Relaxed structures from a DFT study of interstitial B at the 30° Shockley partial in Si (Fd-3m)

They can include metastable forms and reference structures, such as a clean host or a free molecule. Learned potentials proposed many of the starting structures, and made any amorphous part.

The defect in the perfect supercell (BSi576, charge +1), relaxed in r2SCAN:
577
Lattice="20.0042 -18.8602 0 20.0042 18.8602 0 0 0 15.3993" pbc="T T T"
Si 20.004 -16.498 -0.001
Si 22.228 -15.714 -0.001
Si 22.226 -13.358 0
Si 17.78 -12.577 -0.001
Si 24.449 -12.572 0
Si 11.115 -10.219 0
Si 17.781 -10.219 -0.001
Si 24.449 -10.215 0
Si 13.337 -9.431 0
Si 20.003 -9.432 0
Si 26.672 -9.428 0.001
Si 13.337 -7.073 0
Si 20.003 -7.074 0
Si 26.662 -7.071 0.003
Si 8.893 -6.287 0
Si 15.559 -6.287 0
Si 22.225 -6.287 0
Si 28.882 -6.281 0.01
Si 8.891 -3.93 0
Si 15.559 -3.929 0
Si 22.227 -3.929 0
Si 4.447 -3.141 0.001
Si 11.114 -3.143 0
Si 17.782 -3.143 0
Si 24.451 -3.142 0
Si 31.136 -3.121 0.015
Si 4.447 -0.784 0.001
Si 11.114 -0.786 0
Si 17.782 -0.785 0
Si 24.449 -0.785 0
Si 31.117 -0.769 0.008
Si 0.008 0.008 -0.001
Si 6.67 0.001 0
Si 13.336 0 0
Si 20.004 0.001 0
Si 26.671 0.003 0.001
Si 6.668 2.358 0
Si 13.336 2.358 0
Si 20.004 2.359 0
Si 26.672 2.36 0
Si 8.891 3.144 0
Si 15.559 3.143 0
Si 22.227 3.144 0
Si 28.894 3.144 0
Si 8.89 5.502 0
Si 15.559 5.501 0.001
Si 22.228 5.502 0
Si 28.896 5.502 0
Si 11.113 6.287 -0.001
Si 17.781 6.287 0.001
Si 24.45 6.288 0
Si 31.12 6.283 -0.001
Si 11.108 8.645 0.002
Si 17.786 8.646 0.004
Si 24.451 8.645 0
Si 13.334 9.418 0.003
Si 20.008 9.43 0.001
Si 26.674 9.431 0
Si 13.324 11.777 0.02
Si 20.012 11.786 0.004
Si 26.674 11.788 0
Si 15.566 12.608 0.014
Si 22.233 12.576 0.001
Si 22.228 14.932 0.002
Si 18.893 -15.716 1.925
Si 18.892 -13.358 1.925
Si 25.559 -13.36 1.925
Si 14.448 -12.577 1.923
Si 21.115 -12.573 1.925
Si 14.448 -10.219 1.924
Si 21.115 -10.216 1.925
Si 27.78 -10.217 1.926
Si 10.004 -9.432 1.924
Si 16.67 -9.432 1.924
Si 23.338 -9.429 1.925
Si 10.004 -7.074 1.925
Si 16.67 -7.074 1.924
Si 23.334 -7.072 1.926
Si 29.998 -7.075 1.928
Si 12.226 -6.287 1.925
Si 18.892 -6.287 1.925
Si 25.556 -6.284 1.928
Si 32.219 -6.287 1.939
Si 5.557 -3.928 1.926
Si 12.225 -3.93 1.925
Si 18.893 -3.929 1.925
Si 25.57 -3.928 1.92
Si 32.222 -3.93 1.937
Si 7.78 -3.144 1.926
Si 14.448 -3.143 1.925
Si 21.116 -3.142 1.925
Si 27.797 -3.139 1.919
Si 34.429 -3.12 1.922
Si 1.111 -0.783 1.925
Si 7.781 -0.786 1.925
Si 14.448 -0.786 1.925
Si 21.115 -0.785 1.925
Si 27.783 -0.783 1.924
Si 34.445 -0.769 1.929
Si 3.335 0.001 1.925
Si 10.003 0 1.925
Si 16.671 0 1.925
Si 23.337 0.001 1.925
Si 30.002 0.008 1.931
Si 36.675 0.001 1.925
Si 3.333 2.358 1.925
Si 10.002 2.358 1.925
Si 16.671 2.358 1.925
Si 23.338 2.359 1.925
Si 30.007 2.362 1.925
Si 36.674 2.358 1.924
Si 5.556 3.143 1.925
Si 12.225 3.144 1.925
Si 18.893 3.144 1.926
Si 25.56 3.145 1.925
Si 32.237 3.122 1.911
Si 12.225 5.503 1.925
Si 18.894 5.502 1.926
Si 25.561 5.502 1.925
Si 32.234 5.486 1.917
Si 7.778 6.286 1.925
Si 14.448 6.287 1.925
Si 21.116 6.287 1.925
Si 27.784 6.287 1.925
Si 14.449 8.646 1.929
Si 21.118 8.644 1.926
Si 27.785 8.645 1.925
Si 9.999 9.429 1.927
Si 16.667 9.438 1.92
Si 23.34 9.431 1.925
Si 23.342 11.788 1.926
Si 18.908 12.58 1.929
Si 25.564 12.575 1.925
Si 18.873 14.934 1.92
Si 21.103 15.721 1.917
Si 16.692 11.801 1.959
Si 22.227 -15.715 3.85
Si 15.56 -13.358 3.849
Si 22.226 -13.358 3.85
Si 17.782 -12.572 3.85
Si 24.449 -12.573 3.85
Si 11.116 -10.222 3.847
Si 17.782 -10.215 3.85
Si 13.337 -9.432 3.849
Si 20.004 -9.429 3.85
Si 13.337 -7.074 3.849
Si 15.559 -6.288 3.85
Si 15.56 -3.93 3.85
Si 22.231 -3.928 3.848
Si 35.568 -3.925 3.839
Si 4.439 -3.142 3.847
Si 24.455 -3.142 3.847
Si 4.445 -0.785 3.85
Si 11.114 -0.786 3.85
Si 17.782 -0.786 3.85
Si 24.449 -0.785 3.85
Si 6.668 0 3.85
Si 13.337 0 3.85
Si 26.671 0.002 3.85
Si 6.667 2.358 3.85
Si 13.336 2.358 3.85
Si 26.673 2.359 3.849
Si 8.89 3.143 3.85
Si 15.559 3.144 3.85
Si 35.564 3.145 3.85
Si 8.889 5.5 3.85
Si 15.56 5.502 3.85
Si 28.896 5.503 3.85
Si 17.78 6.291 3.848
Si 31.122 6.278 3.844
Si 17.781 8.652 3.848
Si 20.005 9.432 3.849
Si 26.675 11.788 3.85
Si 22.218 14.933 3.845
Si 20.005 -16.5 3.85
Si 24.448 -10.216 3.85
Si 26.67 -9.43 3.851
Si 20.003 -7.072 3.85
Si 26.668 -7.073 3.851
Si 8.894 -6.289 3.85
Si 22.225 -6.285 3.851
Si 28.89 -6.284 3.853
Si 8.89 -3.931 3.851
Si 28.893 -3.928 3.851
Si 11.113 -3.144 3.851
Si 17.783 -3.143 3.85
Si 31.112 -3.136 3.858
Si 31.115 -0.779 3.853
Si 37.787 -0.78 3.85
Si 0.001 0.004 3.85
Si 20.004 0.001 3.85
Si 33.336 0.008 3.856
Si 20.004 2.359 3.851
Si 33.341 2.363 3.851
Si 22.227 3.144 3.85
Si 28.895 3.147 3.85
Si 22.228 5.501 3.85
Si 11.112 6.286 3.85
Si 24.45 6.287 3.85
Si 11.112 8.643 3.851
Si 24.451 8.645 3.851
Si 13.334 9.429 3.852
Si 26.674 9.431 3.85
Si 13.337 11.785 3.855
Si 20.013 11.789 3.854
Si 15.554 12.581 3.861
Si 22.233 12.577 3.851
Si 17.781 15.724 3.851
Si 18.893 -15.714 5.775
Si 18.893 -13.357 5.775
Si 25.56 -13.359 5.775
Si 14.448 -12.574 5.775
Si 21.116 -12.572 5.775
Si 14.448 -10.216 5.775
Si 21.115 -10.215 5.775
Si 27.782 -10.217 5.775
Si 10.006 -9.437 5.775
Si 16.671 -9.43 5.775
Si 23.337 -9.429 5.775
Si 10.005 -7.078 5.775
Si 16.67 -7.072 5.775
Si 23.336 -7.072 5.775
Si 30.004 -7.073 5.775
Si 12.226 -6.288 5.775
Si 18.892 -6.286 5.775
Si 25.558 -6.285 5.775
Si 32.225 -6.284 5.775
Si 5.55 -3.928 5.775
Si 12.226 -3.93 5.775
Si 18.896 -3.929 5.775
Si 25.56 -3.928 5.775
Si 32.23 -3.927 5.775
Si 7.775 -3.144 5.775
Si 14.448 -3.144 5.775
Si 21.12 -3.142 5.775
Si 27.781 -3.14 5.775
Si 34.449 -3.136 5.775
Si 1.112 -0.784 5.775
Si 7.779 -0.786 5.775
Si 14.448 -0.786 5.775
Si 21.116 -0.785 5.775
Si 27.781 -0.783 5.775
Si 34.453 -0.781 5.775
Si 3.335 0.002 5.775
Si 10.002 0 5.775
Si 16.671 0 5.775
Si 23.338 0.001 5.775
Si 30.002 0.005 5.775
Si 36.675 0.005 5.775
Si 3.334 2.359 5.775
Si 10.002 2.357 5.775
Si 16.671 2.359 5.775
Si 23.34 2.358 5.775
Si 30.006 2.362 5.775
Si 36.675 2.361 5.775
Si 5.557 3.144 5.775
Si 12.224 3.143 5.775
Si 18.892 3.147 5.775
Si 25.562 3.144 5.775
Si 32.227 3.148 5.775
Si 12.224 5.5 5.775
Si 18.892 5.506 5.775
Si 25.563 5.501 5.775
Si 32.23 5.503 5.775
Si 7.779 6.286 5.775
Si 14.447 6.285 5.775
Si 21.116 6.288 5.775
Si 27.785 6.288 5.775
Si 14.448 8.642 5.775
Si 21.116 8.646 5.775
Si 27.785 8.645 5.775
Si 10 9.43 5.775
Si 16.668 9.433 5.775
Si 23.339 9.432 5.775
Si 16.674 11.79 5.775
Si 23.344 11.789 5.775
Si 18.896 12.577 5.775
Si 25.565 12.575 5.775
Si 18.893 14.932 5.774
Si 21.114 15.72 5.775
Si 20.005 -16.5 7.7
Si 22.227 -15.715 7.7
Si 15.56 -13.358 7.7
Si 22.226 -13.358 7.7
Si 17.782 -12.573 7.7
Si 24.449 -12.573 7.7
Si 11.116 -10.222 7.703
Si 17.782 -10.215 7.7
Si 24.448 -10.216 7.7
Si 13.337 -9.432 7.701
Si 20.004 -9.429 7.7
Si 26.67 -9.43 7.699
Si 13.337 -7.074 7.7
Si 20.003 -7.072 7.7
Si 26.668 -7.073 7.699
Si 8.894 -6.289 7.699
Si 15.559 -6.288 7.7
Si 22.225 -6.285 7.699
Si 28.89 -6.284 7.697
Si 8.89 -3.931 7.698
Si 15.56 -3.93 7.7
Si 22.231 -3.928 7.702
Si 28.893 -3.928 7.699
Si 35.568 -3.925 7.71
Si 4.439 -3.142 7.702
Si 11.113 -3.144 7.699
Si 17.783 -3.143 7.699
Si 24.455 -3.142 7.703
Si 31.112 -3.136 7.692
Si 4.445 -0.785 7.7
Si 11.114 -0.786 7.699
Si 17.782 -0.786 7.7
Si 24.449 -0.785 7.7
Si 31.116 -0.78 7.698
Si 37.787 -0.78 7.699
Si 0.001 0.004 7.699
Si 6.669 0 7.7
Si 13.337 0 7.7
Si 20.004 0.001 7.699
Si 26.671 0.002 7.701
Si 33.336 0.008 7.694
Si 6.667 2.358 7.7
Si 13.336 2.358 7.7
Si 20.004 2.359 7.699
Si 26.673 2.359 7.701
Si 33.341 2.362 7.699
Si 8.89 3.143 7.7
Si 15.559 3.144 7.7
Si 22.227 3.144 7.699
Si 28.895 3.147 7.7
Si 35.564 3.145 7.7
Si 8.889 5.5 7.7
Si 15.56 5.502 7.699
Si 22.228 5.501 7.699
Si 28.896 5.503 7.7
Si 11.112 6.286 7.699
Si 17.78 6.291 7.701
Si 24.45 6.287 7.699
Si 31.122 6.278 7.706
Si 11.112 8.643 7.699
Si 24.451 8.645 7.699
Si 17.781 8.652 7.701
Si 13.334 9.429 7.697
Si 20.005 9.432 7.7
Si 26.674 9.431 7.699
Si 13.337 11.785 7.694
Si 20.013 11.789 7.695
Si 26.675 11.788 7.699
Si 15.555 12.581 7.689
Si 22.233 12.577 7.698
Si 22.218 14.933 7.704
Si 17.781 15.724 7.698
Si 18.893 -15.716 9.624
Si 18.892 -13.358 9.625
Si 25.559 -13.36 9.625
Si 14.448 -12.578 9.627
Si 21.115 -12.573 9.625
Si 14.448 -10.219 9.626
Si 21.115 -10.216 9.625
Si 27.78 -10.217 9.624
Si 10.004 -9.432 9.625
Si 16.67 -9.432 9.626
Si 23.338 -9.429 9.625
Si 10.004 -7.074 9.625
Si 16.67 -7.074 9.625
Si 23.335 -7.072 9.624
Si 29.998 -7.075 9.622
Si 12.226 -6.287 9.625
Si 18.892 -6.287 9.625
Si 25.556 -6.284 9.622
Si 32.219 -6.288 9.611
Si 5.557 -3.928 9.623
Si 12.225 -3.93 9.624
Si 18.893 -3.929 9.625
Si 25.57 -3.928 9.63
Si 32.223 -3.93 9.613
Si 7.781 -3.144 9.624
Si 14.448 -3.143 9.624
Si 21.116 -3.142 9.625
Si 27.797 -3.14 9.631
Si 34.43 -3.121 9.627
Si 1.111 -0.783 9.624
Si 7.781 -0.786 9.624
Si 14.448 -0.786 9.624
Si 21.115 -0.785 9.625
Si 27.784 -0.783 9.626
Si 34.445 -0.769 9.622
Si 3.335 0.001 9.624
Si 10.003 0 9.624
Si 16.671 0 9.624
Si 23.337 0.001 9.625
Si 30.003 0.008 9.619
Si 36.674 0.001 9.625
Si 3.333 2.358 9.625
Si 10.002 2.358 9.625
Si 16.671 2.358 9.624
Si 23.338 2.359 9.625
Si 30.007 2.362 9.625
Si 36.674 2.358 9.625
Si 5.556 3.143 9.625
Si 12.225 3.144 9.625
Si 18.893 3.144 9.624
Si 25.56 3.145 9.625
Si 32.237 3.122 9.639
Si 12.225 5.503 9.625
Si 18.894 5.502 9.623
Si 25.562 5.502 9.624
Si 32.234 5.485 9.633
Si 7.778 6.286 9.624
Si 14.448 6.287 9.625
Si 21.117 6.287 9.624
Si 27.784 6.287 9.625
Si 14.449 8.646 9.62
Si 21.119 8.644 9.623
Si 27.785 8.645 9.625
Si 9.999 9.429 9.623
Si 16.667 9.439 9.63
Si 23.34 9.431 9.624
Si 16.692 11.802 9.591
Si 23.342 11.788 9.623
Si 18.909 12.58 9.62
Si 25.564 12.575 9.624
Si 18.873 14.934 9.629
Si 21.103 15.721 9.632
Si 24.449 -12.572 11.55
Si 11.115 -10.219 11.55
Si 13.337 -9.431 11.55
Si 20.003 -9.432 11.55
Si 26.672 -9.428 11.549
Si 13.337 -7.073 11.55
Si 20.003 -7.074 11.55
Si 26.663 -7.071 11.547
Si 8.893 -6.287 11.55
Si 15.559 -6.287 11.55
Si 22.225 -6.287 11.549
Si 28.882 -6.281 11.54
Si 8.891 -3.93 11.549
Si 15.559 -3.929 11.549
Si 22.227 -3.929 11.55
Si 4.447 -3.141 11.548
Si 11.114 -3.143 11.549
Si 17.782 -3.143 11.55
Si 24.451 -3.142 11.55
Si 31.136 -3.121 11.535
Si 4.447 -0.784 11.549
Si 11.114 -0.786 11.549
Si 17.782 -0.785 11.55
Si 24.449 -0.785 11.55
Si 31.118 -0.77 11.543
Si 6.67 0.001 11.549
Si 13.337 0 11.549
Si 20.004 0.001 11.55
Si 26.671 0.003 11.55
Si 6.668 2.358 11.549
Si 13.336 2.358 11.549
Si 20.004 2.359 11.549
Si 26.672 2.36 11.55
Si 8.891 3.144 11.55
Si 15.559 3.143 11.549
Si 22.227 3.144 11.55
Si 8.89 5.502 11.549
Si 15.56 5.501 11.549
Si 22.228 5.502 11.549
Si 17.781 6.287 11.548
Si 24.45 6.288 11.549
Si 11.108 8.645 11.548
Si 17.786 8.646 11.546
Si 24.451 8.645 11.549
Si 13.334 9.418 11.547
Si 20.008 9.43 11.549
Si 26.673 9.431 11.549
Si 13.324 11.777 11.53
Si 20.012 11.786 11.545
Si 26.674 11.788 11.549
Si 15.567 12.609 11.536
Si 22.233 12.576 11.549
Si 22.228 14.933 11.547
Si 20.004 -16.498 11.55
Si 22.228 -15.714 11.55
Si 15.558 -13.365 11.552
Si 22.226 -13.358 11.55
Si 17.78 -12.578 11.551
Si 17.781 -10.219 11.55
Si 24.449 -10.215 11.55
Si 28.91 -3.927 11.564
Si 35.519 -3.786 11.624
Si 37.792 -0.77 11.554
Si 0.007 0.008 11.55
Si 33.358 -0.049 11.581
Si 33.352 2.322 11.569
Si 28.894 3.144 11.55
Si 35.562 3.136 11.552
Si 28.896 5.502 11.55
Si 11.113 6.287 11.55
Si 31.12 6.282 11.551
Si 17.785 15.738 11.571
Si 18.876 -15.738 13.475
Si 18.883 -13.374 13.475
Si 25.562 -13.356 13.474
Si 14.448 -12.575 13.475
Si 21.108 -12.582 13.475
Si 14.448 -10.217 13.474
Si 21.111 -10.222 13.475
Si 27.785 -10.209 13.475
Si 10.004 -9.432 13.474
Si 16.67 -9.431 13.475
Si 23.335 -9.433 13.475
Si 10.004 -7.074 13.474
Si 16.67 -7.073 13.475
Si 23.334 -7.075 13.475
Si 29.964 -7.06 13.475
Si 12.226 -6.287 13.474
Si 18.892 -6.287 13.475
Si 25.556 -6.287 13.475
Si 32.211 -6.252 13.475
Si 34.453 -5.115 13.475
Si 5.556 -3.928 13.474
Si 12.225 -3.929 13.474
Si 18.893 -3.929 13.475
Si 25.56 -3.93 13.475
Si 32.321 -3.785 13.474
Si 7.78 -3.143 13.474
Si 14.448 -3.143 13.474
Si 21.116 -3.142 13.475
Si 27.783 -3.138 13.475
B 34.454 -3.093 13.472
Si 34.451 -0.996 13.476
Si 1.116 -0.78 13.474
Si 7.78 -0.786 13.474
Si 14.448 -0.785 13.474
Si 21.115 -0.785 13.475
Si 27.782 -0.782 13.475
Si 3.339 0.003 13.474
Si 10.003 0 13.474
Si 16.67 0 13.474
Si 23.337 0.001 13.475
Si 30.005 0 13.475
Si 36.639 -0.049 13.475
Si 36.652 2.322 13.475
Si 3.336 2.361 13.474
Si 10.002 2.358 13.474
Si 16.671 2.358 13.474
Si 23.338 2.359 13.475
Si 30.007 2.358 13.475
Si 5.559 3.146 13.475
Si 12.225 3.143 13.474
Si 18.892 3.145 13.475
Si 25.56 3.145 13.475
Si 32.231 3.136 13.475
Si 12.224 5.501 13.474
Si 18.893 5.504 13.474
Si 25.561 5.502 13.475
Si 32.231 5.495 13.475
Si 7.782 6.291 13.474
Si 14.447 6.283 13.474
Si 21.116 6.287 13.474
Si 27.784 6.287 13.475
Si 14.448 8.641 13.474
Si 21.118 8.644 13.474
Si 27.785 8.645 13.474
Si 10.008 9.438 13.475
Si 16.674 9.419 13.474
Si 23.34 9.431 13.474
Si 16.693 11.777 13.474
Si 23.341 11.788 13.474
Si 18.91 12.573 13.474
Si 25.563 12.575 13.474
Si 18.907 14.93 13.474
Si 21.126 15.723 13.474
Si 35.519 -3.785 15.324
Si 15.558 -13.365 15.397
Si 28.91 -3.927 15.385
Si 37.792 -0.77 15.395
Si 33.357 -0.049 15.37
Si 33.352 2.323 15.38
Si 35.562 3.136 15.397
Si 17.785 15.739 15.376
